Relaxed point defects in MnNi15Zn4 (P4/mmm)

Each is one defect in a periodic cell, named by the atoms that it adds and removes. Nearby atoms may have rearranged, and its site needn't be the most stable one. Unless it was free, the lattice is the bulk crystal's, which may come from another functional.

One interstitial H atom (HMn4Ni60Zn16, net moment 41.3 μB), relaxed in r2SCAN with the lattice free:
81
Lattice="7.0825 0 0 7.0825 7.0825 0 -17.7063 -17.7063 17.6263" pbc="T T T"
Ni 1.768 1.766 -0.001
Ni 5.31 1.766 -0.001
Mn 3.539 3.537 -0.001
Mn 7.08 3.537 -0.001
Ni 5.31 5.307 -0.001
Ni 8.851 5.307 -0.001
Mn 7.08 7.078 -0.001
Mn 10.622 7.078 -0.001
Ni 1.768 -0.005 1.765
Ni 5.31 -0.005 1.765
Ni 3.539 1.766 1.765
Ni 7.08 1.766 1.765
Ni 5.31 3.537 1.765
Ni 8.851 3.537 1.765
Ni 7.08 5.307 1.765
Ni 10.622 5.307 1.765
Zn -3.543 -3.546 3.534
Zn -0.002 -3.546 3.534
Ni -1.773 -1.775 3.519
Ni 1.768 -1.775 3.518
Zn -0.002 -0.005 3.534
Zn 3.539 -0.005 3.534
Ni 1.768 1.766 3.517
Ni 5.31 1.766 3.518
Ni -1.773 -3.546 5.282
Ni 1.768 -3.546 5.282
Ni -0.002 -1.775 5.282
Ni 3.539 -1.775 5.282
Ni 1.768 -0.004 5.282
Ni 5.31 -0.004 5.282
Ni 3.539 1.766 5.282
Ni 7.081 1.766 5.282
Ni -5.314 -5.316 7.04
Ni -1.773 -5.316 7.039
Zn -3.544 -3.546 7.038
Zn -0.002 -3.546 7.038
Ni -1.773 -1.775 7.039
Ni 1.768 -1.775 7.039
Zn -0.002 -0.004 7.038
Zn 3.539 -0.004 7.038
Ni -5.314 -7.09 8.795
Ni -1.773 -7.088 8.796
Ni -3.54 -5.316 8.795
Ni -0.006 -5.316 8.795
Ni -1.773 -3.544 8.796
Ni 1.768 -3.542 8.795
Ni -0.004 -1.775 8.796
Ni 3.54 -1.775 8.796
Ni -5.314 -5.316 10.526
Ni -8.855 -8.858 10.557
Ni -5.314 -8.858 10.553
Zn -7.088 -7.09 10.558
Zn -3.54 -7.09 10.558
Ni -1.773 -5.316 10.553
Zn -3.54 -3.543 10.558
Zn -0.005 -3.543 10.558
Ni -8.855 -10.621 12.326
Ni -5.314 -10.594 12.325
Ni -7.092 -8.858 12.326
Ni -3.537 -8.858 12.326
Ni -5.314 -7.121 12.325
Ni -1.773 -7.094 12.326
H -5.314 -5.316 12.334
Ni -3.509 -5.316 12.325
Ni -0.037 -5.316 12.325
Ni -12.397 -12.399 14.128
Ni -8.855 -12.399 14.104
Zn -10.622 -10.625 14.085
Zn -7.088 -10.625 14.085
Ni -8.855 -8.858 14.101
Ni -5.314 -8.858 14.104
Zn -7.088 -7.091 14.085
Zn -3.54 -7.091 14.085
Ni -12.397 -14.172 15.859
Ni -8.855 -14.17 15.859
Ni -10.624 -12.399 15.859
Ni -7.087 -12.399 15.859
Ni -8.855 -10.627 15.859
Ni -5.314 -10.626 15.859
Ni -7.086 -8.858 15.859
Ni -3.543 -8.858 15.859

One interstitial B atom (BMn5Ni75Zn20, net moment 51.7 μB), relaxed in r2SCAN with the lattice free:
101
Lattice="7.0975 -3.5487 0 10.6462 3.5487 0 21.2924 7.0975 17.6317" pbc="T T T"
Ni 7.101 -1.775 1.756
Ni 10.647 -1.775 1.756
Ni 5.325 -0.001 1.753
Ni 8.874 -0.002 1.756
Ni 12.423 -0.002 1.752
Ni 15.972 0 1.752
Ni 7.101 1.773 1.752
Ni 10.649 1.773 1.753
Ni 14.196 1.773 1.752
Ni 12.423 3.549 1.756
Zn 7.098 0.001 3.515
Zn 10.651 0.001 3.515
Zn 14.197 -0.001 3.514
Ni 5.328 1.774 3.498
Ni 8.874 1.776 3.498
Ni 12.423 1.771 3.498
Ni 15.969 1.773 3.498
Ni 19.52 1.773 3.51
Zn 10.647 3.546 3.515
Zn 14.199 3.546 3.515
Ni 17.727 1.771 5.249
Ni 21.314 1.776 5.249
Ni 12.425 3.529 5.249
Ni 19.518 3.567 5.249
Ni 12.426 0.002 5.261
Ni 15.968 -0.004 5.261
Ni 7.097 1.777 5.261
Ni 10.649 1.773 5.262
Ni 14.2 1.77 5.261
Ni 15.972 3.548 5.262
Ni 19.52 1.773 6.912
Zn 14.197 -0.001 7.028
Ni 12.431 1.758 7.015
Ni 15.957 1.766 7.015
Ni 23.084 1.781 7.015
Zn 10.645 3.54 7.028
Zn 14.205 3.544 7.028
Zn 17.738 3.551 7.028
Zn 21.298 3.556 7.028
Ni 19.513 5.337 7.015
Ni 14.227 1.754 8.811
Ni 17.622 1.762 8.811
B 19.52 1.773 8.811
Ni 21.419 1.785 8.811
Ni 12.435 3.424 8.811
Ni 15.972 3.548 8.811
Ni 26.598 3.518 8.811
Ni 23.089 3.578 8.811
Ni 19.508 3.672 8.811
Ni 17.716 5.342 8.811
Ni 21.295 5.322 8.811
Ni 23.084 1.781 10.606
Zn 24.844 3.548 10.593
Zn 17.738 3.551 10.593
Zn 21.298 3.556 10.593
Ni 19.513 5.337 10.606
Ni 23.077 5.307 10.606
Ni 26.603 5.315 10.606
Zn 21.291 7.088 10.593
Zn 24.852 7.093 10.593
Ni 19.52 1.773 10.71
Ni 26.614 3.545 12.361
Ni 19.518 3.567 12.372
Ni 23.073 3.551 12.361
Ni 17.743 5.326 12.361
Ni 21.295 5.322 12.359
Ni 24.846 5.319 12.361
Ni 28.373 5.32 12.372
Ni 31.96 5.324 12.372
Ni 23.071 7.077 12.372
Ni 26.618 7.097 12.359
Zn 21.297 3.55 14.107
Zn 24.844 3.548 14.108
Ni 19.52 5.325 14.123
Ni 23.069 5.32 14.123
Ni 26.616 5.322 14.123
Ni 30.167 5.322 14.112
Zn 21.293 7.094 14.107
Zn 24.846 7.095 14.107
Zn 28.39 7.099 14.107
Ni 26.62 8.871 14.123
Ni 26.618 3.549 15.869
Ni 21.295 5.322 15.869
Ni 24.842 5.322 15.869
Ni 28.394 5.322 15.865
Ni 31.94 5.322 15.865
Ni 23.069 7.098 15.865
Ni 26.618 7.097 15.869
Ni 30.167 7.095 15.865
Ni 33.715 7.095 15.869
Ni 28.393 8.871 15.869
Ni 26.619 5.324 17.627
Ni 30.167 5.322 17.627
Mn 21.295 7.098 17.627
Mn 24.842 7.097 17.627
Mn 28.394 7.096 17.627
Mn 31.94 7.095 17.627
Mn 35.49 7.097 17.627
Ni 26.617 8.87 17.627
Ni 30.168 8.87 17.627
Ni 33.714 8.872 17.627

One interstitial O atom (Mn5Ni75OZn20, net moment 53.2 μB), relaxed in r2SCAN with the lattice free:
101
Lattice="7.1006 -3.5503 0 10.651 3.5503 0 21.3019 7.1006 17.6509" pbc="T T T"
Ni 7.095 -1.78 1.722
Ni 10.661 -1.773 1.722
Ni 5.328 -0.001 1.726
Ni 8.875 0.007 1.722
Ni 12.436 0.005 1.731
Ni 15.972 -0.007 1.731
Ni 7.097 1.781 1.731
Ni 10.653 1.774 1.726
Ni 14.21 1.767 1.731
Ni 12.432 3.541 1.722
Ni 19.529 1.774 3.388
Ni 12.438 -1.762 3.493
Zn 7.073 0.019 3.499
Zn 10.673 0.029 3.499
Zn 14.204 -0.001 3.511
Ni 8.864 1.783 3.493
Ni 12.443 1.765 3.493
Ni 15.97 1.76 3.493
Zn 10.634 3.519 3.499
Zn 14.234 3.53 3.499
Ni 12.452 0.008 5.29
Ni 15.956 -0.01 5.29
Ni 7.094 1.797 5.29
Ni 10.653 1.774 5.292
Ni 14.212 1.751 5.29
Ni 17.64 1.764 5.297
O 19.529 1.774 5.28
Ni 21.418 1.785 5.297
Ni 12.439 3.436 5.297
Ni 15.979 3.549 5.292
Ni 19.519 3.663 5.297
Ni 12.443 1.762 7.085
Ni 15.966 1.76 7.085
Ni 23.092 1.789 7.085
Zn 10.635 3.52 7.097
Zn 14.233 3.531 7.097
Zn 24.855 3.549 7.081
Zn 17.725 3.568 7.097
Zn 21.323 3.579 7.097
Ni 19.515 5.337 7.085
Ni 19.529 1.774 7.187
Ni 17.742 1.77 8.861
Ni 21.316 1.779 8.861
Ni 12.433 3.538 8.861
Ni 15.979 3.549 8.858
Ni 26.622 3.542 8.853
Ni 19.524 3.561 8.861
Ni 23.087 3.557 8.853
Ni 17.747 5.333 8.853
Ni 21.304 5.325 8.858
Ni 24.862 5.317 8.853
Ni 19.529 1.774 10.602
Zn 24.855 3.549 10.613
Zn 17.752 3.552 10.607
Zn 21.307 3.551 10.607
Ni 15.979 5.325 10.607
Ni 19.528 5.324 10.607
Ni 23.08 5.325 10.607
Ni 26.63 5.324 10.607
Zn 21.302 7.098 10.607
Zn 24.857 7.097 10.607
Ni 21.304 1.774 12.355
Ni 19.529 3.549 12.355
Ni 23.079 3.548 12.359
Ni 26.63 3.551 12.359
Ni 17.756 5.324 12.359
Ni 21.304 5.325 12.358
Ni 24.853 5.325 12.359
Ni 28.406 5.325 12.355
Ni 23.079 7.1 12.355
Ni 26.63 7.1 12.358
Zn 21.304 3.549 14.097
Zn 24.855 3.549 14.097
Ni 19.532 5.324 14.113
Ni 23.077 5.325 14.113
Ni 26.63 5.327 14.113
Ni 30.18 5.325 14.112
Zn 21.305 7.101 14.097
Zn 24.854 7.1 14.097
Zn 28.406 7.099 14.097
Ni 26.629 8.873 14.113
Ni 26.63 3.549 15.856
Ni 21.304 5.325 15.857
Ni 24.855 5.324 15.856
Ni 28.406 5.325 15.859
Ni 31.955 5.324 15.859
Ni 23.079 7.1 15.859
Ni 26.63 7.1 15.857
Ni 30.181 7.099 15.859
Ni 33.73 7.1 15.856
Ni 28.405 8.875 15.856
Ni 26.631 5.323 17.618
Ni 30.18 5.325 17.62
Mn 21.301 7.098 17.617
Mn 24.857 7.096 17.617
Mn 28.403 7.103 17.617
Mn 31.959 7.102 17.617
Mn 35.506 7.1 17.614
Ni 26.628 8.876 17.618
Ni 30.179 8.873 17.618
Ni 33.732 8.877 17.618

One interstitial N atom (Mn5NNi75Zn20, net moment 51 μB), relaxed in r2SCAN with the lattice free:
101
Lattice="7.0956 -3.5478 0 10.6435 3.5478 0 21.2869 7.0956 17.6292" pbc="T T T"
Ni 5.337 -1.786 0.001
Ni 8.884 -1.787 0.001
Mn 3.562 -0.012 0.001
Mn 7.11 -0.013 0.001
Mn 10.657 -0.013 0.001
Mn 14.205 -0.013 0.001
Ni 5.335 1.761 0.001
Ni 8.884 1.76 0.001
Ni 12.431 1.762 0.001
Mn 10.658 3.535 0.001
Ni 10.657 -1.786 1.761
Ni 5.336 -0.013 1.76
Ni 8.883 -0.014 1.761
Ni 12.431 -0.011 1.759
Ni 15.98 -0.014 1.759
Ni 7.108 1.761 1.759
Ni 10.658 1.761 1.76
Ni 14.207 1.762 1.759
Ni 17.754 1.761 1.761
Ni 12.432 3.536 1.761
Zn 10.659 -0.011 3.522
Zn 14.205 -0.013 3.515
Ni 5.333 1.764 3.508
Ni 8.881 1.759 3.508
Ni 12.434 1.764 3.508
Ni 15.982 1.759 3.508
Ni 19.527 1.761 3.511
Zn 10.656 3.534 3.522
Zn 14.207 3.534 3.522
Zn 17.752 3.536 3.522
Ni 12.44 -0.004 5.266
Ni 15.971 -0.022 5.266
Ni 7.101 1.77 5.266
Ni 10.658 1.761 5.26
Ni 14.214 1.753 5.266
Ni 17.746 1.757 5.262
Ni 21.308 1.766 5.262
Ni 12.436 3.528 5.262
Ni 15.979 3.535 5.26
Ni 19.522 3.543 5.262
Zn 14.205 -0.013 7.036
Ni 15.974 1.748 7.031
Ni 12.445 1.756 7.031
Ni 19.527 1.761 6.975
Zn 10.638 3.507 7.018
Zn 14.233 3.516 7.018
Zn 17.725 3.554 7.018
Zn 21.32 3.563 7.018
Ni 15.985 5.322 7.031
Ni 19.514 5.315 7.031
Ni 17.685 1.756 8.815
N 19.527 1.761 8.815
Ni 21.37 1.767 8.815
Ni 12.437 3.467 8.815
Ni 15.979 3.535 8.815
Ni 23.09 3.545 8.815
Ni 26.608 3.525 8.815
Ni 19.522 3.604 8.815
Ni 17.743 5.324 8.815
Ni 21.301 5.309 8.815
Ni 24.859 5.294 8.815
Zn 24.849 3.535 10.594
Zn 17.725 3.554 10.613
Zn 21.32 3.563 10.613
Ni 15.985 5.322 10.6
Ni 19.514 5.315 10.6
Ni 23.088 5.304 10.6
Ni 26.617 5.296 10.6
Zn 21.282 7.055 10.613
Zn 24.877 7.064 10.613
Ni 19.527 1.761 10.655
Ni 19.522 3.543 12.368
Ni 23.083 3.544 12.364
Ni 26.614 3.526 12.364
Ni 17.744 5.317 12.364
Ni 21.301 5.309 12.371
Ni 24.858 5.301 12.364
Ni 28.389 5.305 12.368
Ni 31.952 5.314 12.368
Ni 23.08 7.076 12.368
Ni 26.623 7.083 12.371
Zn 24.849 3.535 14.115
Ni 19.524 5.307 14.123
Ni 23.078 5.312 14.123
Ni 26.625 5.306 14.123
Ni 30.171 5.309 14.12
Zn 21.3 7.081 14.108
Zn 24.85 7.082 14.108
Zn 28.395 7.084 14.108
Zn 31.946 7.085 14.108
Ni 26.62 8.86 14.123
Ni 26.623 3.534 15.871
Ni 24.85 5.31 15.871
Ni 28.398 5.309 15.87
Ni 31.944 5.31 15.87
Ni 23.076 7.084 15.87
Ni 26.623 7.083 15.87
Ni 30.17 7.082 15.87
Ni 33.718 7.085 15.871
Ni 28.395 8.857 15.871
Ni 31.944 8.857 15.87

One interstitial C atom (CMn5Ni75Zn20, net moment 51.1 μB), relaxed in r2SCAN with the lattice free:
101
Lattice="7.0956 -3.5478 0 10.6434 3.5478 0 21.2868 7.0956 17.6284" pbc="T T T"
Mn 7.104 -3.542 0.001
Ni 5.331 -1.768 0.001
Ni 8.878 -1.769 0.001
Ni 12.424 -1.77 0.001
Mn 3.555 0.005 0.001
Mn 7.104 0.005 0.001
Mn 10.651 0.004 0.001
Mn 14.199 0.005 0.001
Ni 8.878 1.778 0.001
Ni 12.425 1.78 0.001
Ni 7.105 -1.769 1.762
Ni 10.65 -1.768 1.762
Ni 5.33 0.005 1.761
Ni 8.877 0.004 1.762
Ni 12.425 0.006 1.76
Ni 15.974 0.004 1.76
Ni 7.103 1.779 1.76
Ni 10.652 1.779 1.761
Ni 14.2 1.779 1.76
Ni 12.426 3.554 1.762
Ni 12.424 -1.767 3.508
Zn 7.102 0.006 3.523
Zn 10.653 0.006 3.523
Zn 14.199 0.005 3.519
Zn 17.746 0.003 3.523
Ni 8.876 1.778 3.508
Ni 12.427 1.78 3.508
Ni 15.974 1.777 3.508
Ni 19.521 1.779 3.515
Zn 14.201 3.552 3.523
Ni 12.432 0.012 5.267
Ni 15.967 -0.002 5.267
Ni 7.097 1.785 5.267
Ni 10.652 1.779 5.264
Ni 14.206 1.772 5.267
Ni 17.736 1.775 5.262
Ni 21.306 1.783 5.262
Ni 12.429 3.542 5.262
Ni 15.973 3.553 5.264
Ni 19.517 3.564 5.262
Zn 14.199 0.005 7.037
Ni 12.437 1.772 7.028
Ni 15.966 1.768 7.028
Ni 19.521 1.779 6.965
Ni 23.076 1.79 7.028
Zn 10.638 3.532 7.025
Zn 14.22 3.539 7.025
Zn 17.726 3.567 7.025
Zn 21.309 3.574 7.025
Ni 19.51 5.334 7.028
Ni 14.217 1.764 8.815
Ni 17.67 1.772 8.815
C 19.521 1.779 8.815
Ni 21.372 1.786 8.815
Ni 12.432 3.476 8.815
Ni 26.602 3.536 8.815
Ni 15.973 3.553 8.815
Ni 19.514 3.63 8.815
Ni 23.084 3.57 8.815
Ni 17.73 5.342 8.815
Ni 21.295 5.327 8.815
Ni 23.076 1.79 10.602
Zn 17.726 3.567 10.605
Zn 21.309 3.574 10.605
Zn 24.843 3.553 10.592
Ni 19.51 5.334 10.602
Ni 23.08 5.32 10.602
Ni 26.61 5.316 10.602
Zn 21.281 7.08 10.605
Zn 24.864 7.087 10.605
Ni 19.521 1.779 10.664
Ni 26.61 3.546 12.362
Ni 19.517 3.564 12.368
Ni 23.075 3.56 12.362
Ni 17.74 5.333 12.362
Ni 21.295 5.327 12.366
Ni 24.85 5.32 12.362
Ni 28.379 5.323 12.368
Ni 31.95 5.33 12.368
Ni 23.073 7.089 12.368
Ni 26.617 7.101 12.366
Zn 21.296 3.554 14.106
Zn 24.843 3.553 14.111
Zn 28.389 3.551 14.106
Ni 19.519 5.326 14.122
Ni 23.071 5.328 14.122
Ni 26.618 5.325 14.122
Ni 30.165 5.327 14.115
Ni 33.711 5.329 14.122
Zn 24.844 7.099 14.106
Zn 28.389 7.102 14.106
Ni 26.617 3.552 15.87
Ni 21.295 5.327 15.869
Ni 24.844 5.327 15.87
Ni 28.392 5.326 15.867
Ni 31.937 5.327 15.867
Ni 23.069 7.102 15.867
Ni 26.617 7.101 15.869
Ni 30.164 7.099 15.867
Ni 33.712 7.101 15.87
Ni 28.39 8.874 15.87
